Relaxed structures: In0.75Ga0.25As0.8125Sb0.1875/In0.625Al0.375As0.75Sb0.25 on InAs(001)

Each layer is strained to the substrate's lattice, and an alloy is one quasirandom cell.

A superlattice of the two layers (Al7As39Ga6In35Sb9), relaxed in r2SCAN:
96
Lattice="8.6069 0 0 0 8.6069 0 0 0 36.0581" pbc="T T T"
Ga 4.404 4.288 0.725
In 4.343 8.605 0.732
In 8.507 4.292 0.765
In 8.564 8.604 0.77
Sb 2.254 4.32 2.235
As 2.159 8.581 2.212
As 6.442 0.09 2.312
As 6.349 4.193 2.286
Ga 6.422 2.12 3.727
In 6.425 6.46 3.719
In 2.16 2.041 3.815
In 2.165 6.559 3.865
As 4.427 2.077 5.212
As 8.465 2.089 5.174
As 4.346 6.519 5.317
As 8.552 6.512 5.276
In 8.523 4.276 6.644
In 4.376 4.273 6.661
In 4.371 0.023 6.889
In 8.522 0.022 6.876
As 2.152 0.007 8.326
Sb 2.142 4.29 8.266
As 6.437 0.002 8.527
Sb 6.456 4.305 8.49
In 2.171 2.085 9.923
Ga 6.439 2.058 9.911
In 2.171 6.516 9.928
Ga 6.44 6.553 9.924
As 8.492 2.096 11.276
As 8.484 6.514 11.313
As 4.425 2.192 11.353
As 4.436 6.412 11.389
Ga 4.47 4.279 12.726
In 8.447 4.285 12.726
In 4.36 0.021 12.885
In 8.544 0.026 12.89
Sb 2.246 4.301 14.133
As 2.149 0.018 14.319
As 6.359 4.212 14.343
As 6.449 0.104 14.474
Ga 6.426 2.172 15.831
In 6.429 6.441 15.825
In 2.167 6.493 15.83
In 2.168 2.131 15.865
As 4.41 2.161 17.292
As 8.492 2.182 17.25
As 8.605 6.454 17.313
As 4.296 6.474 17.353
In 0.014 0.026 18.799
In 4.276 0.026 18.844
In 4.346 4.306 18.831
In 8.56 4.306 18.83
As 2.154 4.276 20.265
As 2.139 0.028 20.377
As 6.449 4.394 20.425
Sb 6.459 8.529 20.546
In 2.161 6.394 21.818
In 2.163 2.215 21.877
In 6.444 2.292 22.006
Al 6.448 6.302 21.969
As 4.373 6.309 23.344
As 8.541 6.3 23.294
As 0.042 2.283 23.434
As 4.263 2.276 23.49
In 0.042 8.56 24.691
Al 0.006 4.333 24.801
In 4.257 8.557 24.787
Al 4.305 4.337 24.864
As 2.119 4.418 26.12
As 6.504 4.314 26.213
As 2.108 8.5 26.294
Sb 6.498 0.008 26.417
In 2.074 2.214 27.628
Al 2.042 6.399 27.603
Al 6.577 2.319 27.73
Al 6.575 6.306 27.72
As 0.042 6.397 29.075
Sb 4.27 6.379 29.056
Sb 4.383 2.222 29.2
As 8.549 2.21 29.197
In 0.041 8.569 30.626
In 0.006 4.348 30.761
In 4.221 8.554 30.757
In 4.313 4.362 30.949
As 2.11 4.319 32.345
As 2.11 8.589 32.3
As 6.511 4.427 32.397
Sb 6.463 8.482 32.364
In 2.155 2.156 33.823
In 6.466 2.231 33.845
In 2.148 6.445 33.882
Al 6.468 6.351 33.923
As 0.007 2.145 35.329
As 4.421 6.344 35.34
As 8.499 6.445 35.307
As 4.315 2.246 35.363
